Relaxed structures: Pbcn FeAl3Si2(001) on Pnma SrSnO3(101)

2 cells of FeAl3Si2(001) on 1 of SrSnO3(101), with [1-10] along [010]; the film is strained by −4.9% and −5.0% in the plane and +2.8% along its normal. The learned potential PET-MAD placed the film on the substrate, for up to three pairs of terminations. DFT then relaxed up to 6 Å on each side of the interface, with the rest of the substrate held and the rest of the film rigid, and the same atoms of each slab alone.

The interface (36 Al, 12 Fe, 60 O, 24 Si, 20 Sn and 20 Sr atoms), relaxed in r2SCAN+rVV10:
172
Lattice="8.081 0 0 0 8.0872 0 0 0 48" pbc="T T F"
O 0.258 4.17 7.083
O 3.778 4.174 7.085
O 4.309 7.912 7.071
O 7.806 7.91 7.071
Sr 6.062 1.773 7.171
Sr 6.06 6.12 7.203
Sr 2.023 2.265 7.291
Sr 2.019 6.069 7.327
O 2.019 0.289 8.791
O 4.381 2.014 8.916
O 7.738 2.013 8.915
O 6.059 4.418 8.946
Sn 4.045 4.041 9.099
Sn 8.075 4.04 9.098
Sn 0.012 8.077 9.088
Sn 4.026 8.078 9.088
O 0.346 6.059 9.343
O 3.693 6.06 9.342
O 2.019 3.67 9.355
O 6.06 7.787 9.392
Sr 6.059 1.936 11.019
O 0.281 0.242 11.119
O 3.758 0.243 11.119
O 4.326 3.792 11.128
O 7.793 3.792 11.128
Sr 6.061 5.927 11.078
Sr 2.019 6.191 11.236
Sr 2.019 2.088 11.274
O 2.02 4.261 12.827
O 6.061 0.317 12.927
O 4.323 6.065 12.883
O 7.799 6.065 12.883
Sn 0 4.042 13.146
Sn 4.04 4.042 13.146
Sn 0 8.086 13.146
Sn 4.04 8.086 13.146
O 0.282 2.019 13.41
O 3.758 2.019 13.41
O 2.02 7.767 13.366
O 6.061 3.823 13.465
Sr 6.061 5.98 15.043
Sr 6.061 1.895 15.084
O 0.282 4.306 15.167
O 3.758 4.306 15.167
O 4.323 7.822 15.169
O 7.799 7.822 15.169
Sr 2.02 2.146 15.252
Sr 2.02 6.148 15.293
O 2.02 0.218 16.871
O 4.323 2.022 16.926
O 7.799 2.022 16.926
O 6.061 4.361 16.971
Sn 0 4.043 17.19
Sn 4.04 4.043 17.19
Sn 0 8.086 17.19
Sn 4.04 8.086 17.19
O 2.02 3.724 17.409
O 0.282 6.063 17.454
O 3.758 6.063 17.454
O 6.061 7.867 17.509
Sr 6.061 1.937 19.087
Sr 6.061 5.939 19.128
O 0.282 0.263 19.211
O 3.758 0.263 19.211
O 4.323 3.779 19.213
O 7.799 3.779 19.213
Sr 2.02 2.105 19.337
Sr 2.02 6.19 19.296
O 6.067 0.269 21.026
O 2.034 4.268 20.979
O 4.277 6.075 21.004
O 7.892 6.08 21.104
Sn 4.043 0.02 21.248
Sn 0.004 4.036 21.237
Sn 0.015 0.037 21.251
Sn 4.064 4.052 21.252
O 0.286 2.03 21.415
O 2.026 7.847 21.396
O 3.861 2.033 21.529
O 6.072 3.901 21.493
Sr 6.081 6.152 22.974
Sr 6.152 1.986 23.059
Sr 2.059 6.079 23.085
Sr 2.058 2.281 23.223
O 0.304 3.983 23.331
O 4.291 7.738 23.329
O 3.669 4.231 23.361
O 7.678 8.046 23.355
O 1.979 0.33 24.521
O 6.041 4.406 24.52
O 4.729 1.933 25.019
O 0.738 5.985 25.113
Sn 3.774 0.009 25.324
Sn 4.284 3.983 25.386
Sn 7.801 4.109 25.357
Sn 0.203 7.99 25.383
O 7.504 1.954 25.779
O 2.109 3.696 25.871
O 3.49 5.987 25.864
O 6.115 7.758 25.882
Al 5.81 1.466 26.414
Al 1.806 5.479 26.463
Al 2.438 3.271 27.694
Al 6.458 7.344 27.698
Al 7.896 2.179 27.765
Al 3.862 6.232 27.798
Si 3.693 0.692 28.028
Si 4.999 3.543 28.017
Si 0.955 7.581 28.039
Si 7.738 4.738 28.063
Fe 5.743 1.464 28.786
Fe 1.701 5.506 28.805
Fe 1.729 1.41 28.942
Fe 5.773 5.455 28.949
Si 7.721 0.743 29.759
Si 1.046 3.444 29.755
Si 3.682 4.774 29.772
Si 5.086 7.494 29.764
Al 3.7 2.333 29.964
Al 6.651 3.395 29.964
Al 7.736 6.388 29.982
Al 2.62 7.444 29.971
Al 1.645 1.348 31.278
Al 5.673 1.359 31.264
Al 1.635 5.402 31.266
Al 5.683 5.39 31.281
Al 7.663 0.416 32.584
Al 0.69 3.342 32.584
Al 3.622 4.46 32.584
Al 4.73 7.386 32.584
Si 3.612 1.984 32.748
Si 6.295 3.337 32.749
Si 7.653 6.027 32.748
Si 2.255 7.38 32.749
Fe 1.571 1.293 33.68
Fe 5.613 1.293 33.681
Fe 1.572 5.336 33.681
Fe 5.612 5.336 33.68
Si 7.654 1.983 34.613
Si 2.255 3.339 34.618
Si 3.614 6.027 34.613
Si 6.296 7.382 34.618
Al 3.624 0.412 34.778
Al 4.726 3.342 34.774
Al 7.664 4.455 34.778
Al 0.686 7.386 34.774
Al 5.669 1.343 36.083
Al 1.626 1.351 36.093
Al 1.629 5.387 36.083
Al 5.667 5.394 36.093
Al 7.705 2.333 37.385
Al 2.585 3.406 37.42
Al 3.664 6.377 37.385
Al 6.625 7.449 37.42
Si 3.695 0.747 37.613
Si 5.057 3.412 37.592
Si 7.736 4.79 37.613
Si 1.017 7.456 37.592
Fe 5.751 1.416 38.422
Fe 1.71 5.46 38.422
Fe 1.69 1.44 38.465
Fe 5.731 5.483 38.465
Si 7.801 0.75 39.371
Si 0.976 3.395 39.413
Si 3.76 4.793 39.371
Si 5.016 7.438 39.413
Al 3.666 2.226 39.693
Al 6.488 3.493 39.69
Al 7.706 6.269 39.693
Al 2.448 7.537 39.69
Al 5.853 1.165 40.958
Al 1.812 5.209 40.958

The strained slab of Pbcn FeAl3Si2(001) alone (36 Al, 12 Fe and 24 Si atoms), relaxed in r2SCAN+rVV10:
72
Lattice="8.081 0 0 0 8.0872 0 0 0 28" pbc="T T F"
Al 5.549 1.614 6.731
Al 1.508 5.658 6.731
Al 7.878 2.24 8.016
Al 2.571 3.458 8.022
Al 3.838 6.283 8.016
Al 6.612 7.502 8.022
Si 3.769 0.726 8.323
Si 5.084 3.555 8.334
Si 7.809 4.769 8.323
Si 1.044 7.599 8.335
Fe 1.792 1.473 9.205
Fe 5.832 5.517 9.205
Fe 5.814 1.497 9.276
Fe 1.774 5.541 9.276
Si 7.803 0.807 10.075
Si 1.094 3.485 10.057
Si 3.762 4.851 10.075
Si 5.135 7.529 10.057
Al 3.751 2.36 10.264
Al 6.693 3.461 10.289
Al 7.792 6.403 10.264
Al 2.652 7.505 10.289
Al 1.687 1.417 11.581
Al 5.713 1.41 11.597
Al 1.673 5.453 11.598
Al 5.728 5.461 11.581
Al 7.716 0.465 12.899
Al 0.743 3.391 12.899
Al 3.675 4.509 12.899
Al 4.784 7.434 12.899
Si 3.666 2.033 13.063
Si 6.349 3.386 13.063
Si 7.706 6.076 13.063
Si 2.308 7.429 13.063
Fe 1.624 1.342 13.995
Fe 5.666 1.342 13.996
Fe 1.626 5.385 13.996
Fe 5.665 5.385 13.995
Si 7.708 2.032 14.928
Si 2.309 3.388 14.932
Si 3.667 6.076 14.928
Si 6.349 7.431 14.932
Al 3.677 0.461 15.093
Al 4.779 3.391 15.089
Al 7.718 4.504 15.093
Al 0.739 7.435 15.089
Al 1.68 1.4 16.407
Al 5.722 1.393 16.398
Al 1.682 5.436 16.398
Al 5.72 5.443 16.407
Al 7.758 2.382 17.7
Al 2.638 3.455 17.735
Al 3.718 6.426 17.7
Al 6.679 7.498 17.735
Si 3.749 0.796 17.928
Si 5.111 3.461 17.907
Si 7.789 4.84 17.928
Si 1.07 7.505 17.907
Fe 5.804 1.465 18.737
Fe 1.763 5.509 18.737
Fe 1.744 1.489 18.78
Fe 5.784 5.532 18.78
Si 7.854 0.799 19.686
Si 1.029 3.444 19.728
Si 3.813 4.843 19.686
Si 5.069 7.487 19.728
Al 3.719 2.275 20.008
Al 6.542 3.542 20.005
Al 7.76 6.319 20.008
Al 2.501 7.586 20.005
Al 5.906 1.214 21.272
Al 1.866 5.258 21.272

The interface (36 Al, 12 Fe, 60 O, 24 Si, 20 Sn and 20 Sr atoms), relaxed in r2SCAN+rVV10:
172
Lattice="8.081 0 0 0 8.0872 0 0 0 46.08" pbc="T T F"
O 0.258 4.17 6.58
O 3.778 4.174 6.582
O 4.309 7.912 6.568
O 7.806 7.91 6.568
Sr 6.062 1.773 6.668
Sr 6.06 6.12 6.701
Sr 2.023 2.265 6.789
Sr 2.019 6.069 6.824
O 2.019 0.289 8.288
O 4.381 2.014 8.414
O 7.738 2.013 8.413
O 6.059 4.418 8.443
Sn 4.045 4.041 8.596
Sn 8.075 4.04 8.595
Sn 0.012 8.077 8.585
Sn 4.026 8.078 8.586
O 0.346 6.059 8.84
O 3.693 6.06 8.839
O 2.019 3.67 8.852
O 6.06 7.787 8.89
Sr 6.059 1.936 10.516
O 0.281 0.242 10.616
O 3.758 0.243 10.617
O 4.326 3.792 10.626
O 7.793 3.792 10.626
Sr 6.061 5.927 10.575
Sr 2.019 6.191 10.733
Sr 2.019 2.088 10.772
O 2.02 4.261 12.325
O 6.061 0.317 12.425
O 4.323 6.065 12.38
O 7.799 6.065 12.38
Sn 0 4.042 12.644
Sn 4.04 4.042 12.644
Sn 0 8.086 12.644
Sn 4.04 8.086 12.644
O 0.282 2.019 12.908
O 3.758 2.019 12.908
O 2.02 7.767 12.863
O 6.061 3.823 12.963
Sr 6.061 5.98 14.541
Sr 6.061 1.895 14.582
Sr 2.02 2.146 14.75
O 0.282 4.306 14.665
O 3.758 4.306 14.665
O 4.323 7.822 14.667
O 7.799 7.822 14.667
Sr 2.02 6.148 14.791
O 2.02 0.218 16.369
O 4.323 2.022 16.424
O 7.799 2.022 16.424
O 6.061 4.361 16.468
Sn 0 4.043 16.688
Sn 4.04 4.043 16.688
Sn 0 8.086 16.688
Sn 4.04 8.086 16.688
O 2.02 3.724 16.907
O 0.282 6.063 16.951
O 3.758 6.063 16.951
O 6.061 7.867 17.006
Sr 6.061 1.937 18.584
Sr 6.061 5.939 18.625
O 0.282 0.263 18.708
O 3.758 0.263 18.708
O 4.323 3.779 18.71
O 7.799 3.779 18.71
Sr 2.02 2.105 18.834
Sr 2.02 6.19 18.793
O 6.059 0.239 20.443
O 7.863 6.046 20.436
O 2.011 4.231 20.506
O 4.255 6.08 20.523
Sn 4.057 4.043 20.739
Sn 8.049 4.042 20.733
Sn 8.077 8.061 20.716
Sn 4.05 0.031 20.76
O 0.192 2.011 20.948
O 2.026 7.841 20.863
O 3.795 2.041 20.964
O 6.053 3.846 21.017
Sr 6.024 6.012 22.544
Sr 6.185 1.828 22.586
Sr 1.948 2.229 22.636
Sr 2.037 6.083 22.622
O 7.724 7.759 22.731
O 0.156 4.239 22.819
O 3.829 4.312 22.811
O 4.457 8.001 22.833
O 2.019 0.165 23.843
O 7.63 1.837 24.672
O 5.049 2.317 24.681
Sn 3.789 0.432 24.842
O 5.999 5.275 24.838
Sn 0.249 7.915 24.791
O 1.944 2.979 24.92
Sn 4.11 4.126 24.895
O 1.44 5.68 24.949
Sn 0.086 4.068 24.954
O 5.883 0.059 25.458
O 3.91 6.576 25.589
Al 6.315 1.789 25.918
Al 5.714 6.484 26.137
Al 2.436 5.941 26.383
Al 2.143 2.24 26.48
Al 7.186 4.264 27.574
Al 0.257 7.161 27.628
Al 3.11 0.246 27.781
Al 4.333 3.119 27.79
Si 0.301 1.496 28.008
Si 5.478 0.27 28.12
Si 1.522 4.29 28.159
Si 4.335 5.493 28.228
Fe 6.362 2.264 28.651
Fe 6.343 6.334 28.661
Fe 2.312 6.325 28.799
Fe 2.323 2.301 28.888
Si 5.765 4.255 29.726
Si 0.225 5.648 29.708
Si 1.581 0.232 29.765
Si 4.309 1.61 29.812
Al 7.207 0.196 29.905
Al 0.2 3.136 29.935
Al 4.249 7.224 30.039
Al 3.229 4.223 30.066
Al 6.268 2.176 31.247
Al 6.272 6.238 31.237
Al 2.185 2.19 31.275
Al 2.181 6.234 31.252
Al 1.284 0.146 32.566
Al 4.216 1.264 32.565
Al 5.324 4.189 32.566
Al 0.176 5.307 32.565
Si 6.889 0.141 32.73
Si 0.166 2.831 32.73
Si 2.849 4.184 32.73
Si 4.206 6.875 32.73
Fe 2.166 2.14 33.662
Fe 6.205 2.14 33.661
Fe 2.165 6.184 33.661
Fe 6.207 6.184 33.662
Si 2.849 0.142 34.599
Si 4.208 2.83 34.594
Si 6.89 4.186 34.599
Si 0.167 6.874 34.594
Al 5.32 0.146 34.755
Al 0.177 1.259 34.759
Al 1.28 4.189 34.755
Al 4.218 5.303 34.759
Al 2.218 2.192 36.062
Al 6.254 2.192 36.06
Al 2.214 6.236 36.06
Al 6.259 6.236 36.062
Al 3.186 0.19 37.347
Al 4.258 3.164 37.35
Al 7.226 4.234 37.347
Al 0.218 7.207 37.35
Si 5.646 0.21 37.54
Si 0.235 1.579 37.539
Si 1.606 4.254 37.54
Si 4.276 5.623 37.539
Fe 2.315 2.247 38.444
Fe 6.314 2.289 38.441
Fe 2.273 6.332 38.441
Fe 6.356 6.291 38.444
Si 1.58 0.249 39.309
Si 4.315 1.556 39.308
Si 5.62 4.293 39.309
Si 0.275 5.6 39.308
Al 7.113 0.253 39.577
Al 0.278 3.053 39.575
Al 3.073 4.297 39.577
Al 4.318 7.096 39.575

The strained slab of Pbcn FeAl3Si2(001) alone (36 Al, 12 Fe and 24 Si atoms), relaxed in r2SCAN+rVV10:
72
Lattice="8.081 0 0 0 8.0872 0 0 0 26.88" pbc="T T F"
Al 6.705 1.88 6.814
Al 1.888 2.644 6.815
Al 2.668 5.926 6.814
Al 5.925 6.692 6.816
Al 3.071 0.316 8.107
Al 4.362 3.067 8.108
Al 7.112 4.36 8.107
Al 0.321 7.11 8.108
Si 5.548 0.339 8.557
Si 0.347 1.499 8.563
Si 1.508 4.383 8.553
Si 4.388 5.543 8.564
Fe 2.293 2.347 9.386
Fe 6.392 2.289 9.383
Fe 2.351 6.332 9.383
Fe 6.334 6.39 9.387
Si 1.669 0.244 10.234
Si 4.291 1.663 10.233
Si 5.709 4.287 10.235
Si 0.251 5.706 10.233
Al 7.256 0.225 10.466
Al 0.233 3.215 10.463
Al 3.214 4.268 10.465
Al 4.273 7.259 10.464
Al 2.207 2.227 11.76
Al 6.274 2.206 11.758
Al 2.233 6.249 11.758
Al 6.247 6.27 11.76
Al 1.28 0.164 13.072
Al 4.213 1.282 13.072
Al 5.321 4.208 13.072
Al 0.172 5.326 13.072
Si 6.886 0.159 13.237
Si 0.162 2.849 13.236
Si 2.845 4.203 13.237
Si 4.203 6.893 13.236
Fe 2.163 2.159 14.169
Fe 6.202 2.159 14.168
Fe 2.162 6.202 14.168
Fe 6.204 6.202 14.169
Si 2.846 0.161 15.106
Si 4.204 2.849 15.101
Si 6.886 4.205 15.106
Si 0.164 6.893 15.101
Al 5.317 0.164 15.262
Al 0.174 1.278 15.266
Al 1.276 4.208 15.262
Al 4.214 5.321 15.266
Al 2.215 2.211 16.569
Al 6.251 2.211 16.567
Al 2.21 6.254 16.567
Al 6.255 6.254 16.569
Al 3.183 0.209 17.854
Al 4.255 3.182 17.857
Al 7.223 4.252 17.854
Al 0.215 7.226 17.857
Si 5.643 0.229 18.047
Si 0.232 1.598 18.046
Si 1.603 4.272 18.047
Si 4.273 5.641 18.046
Fe 6.31 2.308 18.948
Fe 2.27 6.351 18.948
Fe 2.312 2.266 18.95
Fe 6.352 6.309 18.95
Si 1.577 0.268 19.815
Si 4.312 1.575 19.815
Si 5.617 4.311 19.815
Si 0.271 5.618 19.815
Al 7.11 0.272 20.084
Al 0.274 3.071 20.081
Al 3.069 4.315 20.084
Al 4.315 7.115 20.081

The interface (36 Al, 12 Fe, 60 O, 24 Si, 20 Sn and 20 Sr atoms), relaxed in r2SCAN+rVV10:
172
Lattice="8.081 0 0 0 8.0872 0 0 0 48" pbc="T T F"
O 0.258 4.17 7.411
O 3.778 4.174 7.413
O 4.309 7.912 7.399
O 7.806 7.91 7.399
Sr 6.062 1.773 7.499
Sr 6.06 6.12 7.531
Sr 2.023 2.265 7.619
Sr 2.019 6.069 7.655
O 2.019 0.289 9.119
O 4.381 2.014 9.244
O 7.738 2.013 9.243
O 6.059 4.418 9.274
Sn 4.045 4.041 9.427
Sn 8.075 4.04 9.426
Sn 0.012 8.077 9.416
Sn 4.026 8.078 9.416
O 2.019 3.67 9.683
O 0.346 6.059 9.671
O 3.693 6.06 9.67
O 6.06 7.787 9.72
Sr 6.059 1.936 11.347
O 0.281 0.242 11.447
O 3.758 0.243 11.447
Sr 6.061 5.927 11.406
O 4.326 3.792 11.456
O 7.793 3.792 11.456
Sr 2.019 2.088 11.602
Sr 2.019 6.191 11.564
O 2.02 4.261 13.155
O 4.323 6.065 13.21
O 7.799 6.065 13.21
O 6.061 0.317 13.255
Sn 0 4.042 13.474
Sn 4.04 4.042 13.474
Sn 0 8.086 13.474
Sn 4.04 8.086 13.474
O 0.282 2.019 13.738
O 3.758 2.019 13.738
O 2.02 7.767 13.694
O 6.061 3.823 13.793
Sr 6.061 1.895 15.412
Sr 6.061 5.98 15.371
O 0.282 4.306 15.495
O 3.758 4.306 15.495
O 4.323 7.822 15.497
O 7.799 7.822 15.497
Sr 2.02 2.146 15.58
Sr 2.02 6.148 15.621
O 2.02 0.218 17.199
O 4.323 2.022 17.254
O 7.799 2.022 17.254
O 6.061 4.361 17.299
Sn 0 4.043 17.518
Sn 4.04 4.043 17.518
Sn 0 8.086 17.518
Sn 4.04 8.086 17.518
O 2.02 3.724 17.737
O 0.282 6.063 17.782
O 3.758 6.063 17.782
O 6.061 7.867 17.837
Sr 6.061 1.937 19.415
O 0.282 0.263 19.539
O 3.758 0.263 19.539
O 4.323 3.779 19.541
O 7.799 3.779 19.541
Sr 6.061 5.939 19.456
Sr 2.02 6.19 19.624
Sr 2.02 2.105 19.665
O 2.03 4.271 21.287
O 4.321 6.07 21.316
O 7.815 6.072 21.271
O 6.054 0.294 21.362
Sn 0.007 0.001 21.554
Sn 4.05 4.052 21.569
Sn 8.076 4.054 21.561
Sn 4.032 8.083 21.561
O 0.267 2.028 21.763
O 3.774 2.023 21.812
O 2.027 7.788 21.751
O 6.058 3.842 21.857
Sr 6.037 1.888 23.395
Sr 6.126 6.031 23.463
Sr 1.969 2.142 23.593
O 0.232 4.337 23.576
O 3.818 4.281 23.623
Sr 1.997 6.127 23.649
O 4.243 7.84 23.617
O 7.902 7.815 23.573
O 7.844 2.04 24.953
O 4.588 2.029 25.441
O 2.064 0.488 25.466
O 6.065 4.586 25.493
Sn 8.057 0.116 25.639
Sn 8.06 3.947 25.639
Sn 4.065 4.045 25.645
O 0.535 6.088 25.643
Sn 4.073 0.001 25.651
O 2.051 3.584 25.714
O 6.076 7.588 25.704
O 3.452 6.07 25.851
Al 2.056 0.866 27.349
Al 4.913 2.032 27.35
Al 6.105 4.864 27.399
Al 0.699 6.071 27.414
Si 2.064 3.289 27.536
Si 3.517 6.067 27.623
Si 6.106 7.31 27.553
Si 7.261 2.041 27.814
Fe 0.017 0.025 28.394
Fe 0.053 4.029 28.396
Fe 4.071 4.054 28.386
Fe 4.098 8.078 28.376
Si 2.035 7.348 29.209
Si 3.396 1.998 29.364
Si 6.058 3.356 29.425
Al 2.028 4.904 29.448
Si 7.394 6.036 29.423
Al 0.972 1.989 29.544
Al 6.03 0.82 29.569
Al 4.995 6.024 29.6
Al 0.013 3.99 30.847
Al 3.984 3.978 30.843
Al 0.017 8.025 30.837
Al 3.964 8.021 30.828
Al 6.014 3.08 32.147
Al 3.124 1.93 32.167
Al 7.161 5.974 32.166
Al 1.963 7.087 32.201
Si 6.019 0.579 32.316
Si 0.621 1.933 32.317
Si 1.979 4.623 32.316
Si 4.662 5.976 32.317
Fe 3.979 3.932 33.249
Fe 8.018 3.932 33.248
Fe 3.978 7.976 33.248
Fe 8.02 7.976 33.249
Si 1.98 0.579 34.181
Si 4.662 1.934 34.186
Si 6.021 4.622 34.181
Si 0.622 5.978 34.186
Al 7.133 1.938 34.342
Al 1.99 3.051 34.346
Al 3.093 5.981 34.342
Al 6.031 7.095 34.346
Al 8.057 3.987 35.649
Al 4.016 8.031 35.649
Al 4.035 3.975 35.652
Al 8.075 8.018 35.652
Al 2.022 0.951 36.931
Al 5.04 1.975 36.93
Al 6.063 4.995 36.931
Al 1 6.018 36.93
Si 7.515 2.004 37.164
Si 2.049 3.429 37.163
Si 3.475 6.047 37.164
Si 6.089 7.473 37.163
Fe 0.105 0.004 38.024
Fe 4.094 0.057 38.021
Fe 4.146 4.048 38.024
Fe 0.053 4.101 38.021
Si 3.351 2.078 38.842
Si 6.165 3.306 38.841
Si 7.391 6.122 38.842
Si 2.124 7.35 38.841
Al 6.154 0.781 39.31
Al 0.826 2.07 39.311
Al 2.113 4.825 39.31
Al 4.867 6.114 39.311
Al 3.672 0.329 40.613
Al 4.417 3.624 40.614
Al 7.713 4.373 40.613
Al 0.376 7.668 40.614

The strained slab of Pbcn FeAl3Si2(001) alone (36 Al, 12 Fe and 24 Si atoms), relaxed in r2SCAN+rVV10:
72
Lattice="8.081 0 0 0 8.0872 0 0 0 26.88" pbc="T T F"
Al 2.093 0.78 6.813
Al 4.849 2.065 6.812
Al 6.133 4.824 6.813
Al 0.809 6.109 6.812
Si 7.399 2.07 7.117
Si 2.098 3.329 7.118
Si 3.358 6.114 7.117
Si 6.139 7.373 7.118
Fe 4.127 0.013 7.941
Fe 0.043 0.056 7.941
Fe 0.086 4.057 7.941
Fe 4.083 4.1 7.941
Si 3.415 2.02 8.832
Si 6.089 3.387 8.832
Si 7.455 6.063 8.832
Si 2.048 7.43 8.832
Al 6.073 0.916 9.016
Al 0.944 2.004 9.018
Al 2.032 4.96 9.016
Al 4.985 6.047 9.018
Al 4.022 3.996 10.31
Al 8.063 3.997 10.31
Al 4.023 8.04 10.31
Al 8.063 8.04 10.31
Al 3.099 1.943 11.62
Al 6.012 3.071 11.62
Al 7.139 5.987 11.62
Al 1.971 7.115 11.62
Si 6.01 0.588 11.781
Si 0.613 1.942 11.782
Si 1.97 4.632 11.781
Si 4.653 5.986 11.782
Fe 3.97 3.941 12.714
Fe 8.01 3.941 12.713
Fe 3.969 7.985 12.713
Fe 8.011 7.985 12.714
Si 1.971 0.588 13.646
Si 6.012 4.632 13.646
Si 4.653 1.944 13.651
Si 0.613 5.987 13.651
Al 7.124 1.947 13.807
Al 1.981 3.06 13.811
Al 3.084 5.99 13.807
Al 6.022 7.104 13.811
Al 4.026 3.984 15.117
Al 8.048 3.997 15.114
Al 4.007 8.04 15.114
Al 8.066 8.028 15.117
Al 2.014 0.961 16.397
Al 5.031 1.984 16.395
Al 6.054 5.004 16.397
Al 0.991 6.028 16.395
Si 7.506 2.013 16.629
Si 2.04 3.438 16.628
Si 3.466 6.057 16.629
Si 6.08 7.482 16.628
Fe 0.096 0.014 17.489
Fe 4.085 0.067 17.486
Fe 0.044 4.11 17.486
Fe 4.137 4.057 17.489
Si 3.342 2.087 18.307
Si 6.156 3.316 18.306
Si 7.382 6.131 18.307
Si 2.115 7.359 18.306
Al 6.145 0.79 18.775
Al 0.817 2.079 18.776
Al 2.104 4.834 18.775
Al 4.858 6.123 18.776
Al 3.663 0.338 20.078
Al 4.408 3.634 20.079
Al 7.704 4.382 20.078
Al 0.367 7.677 20.079
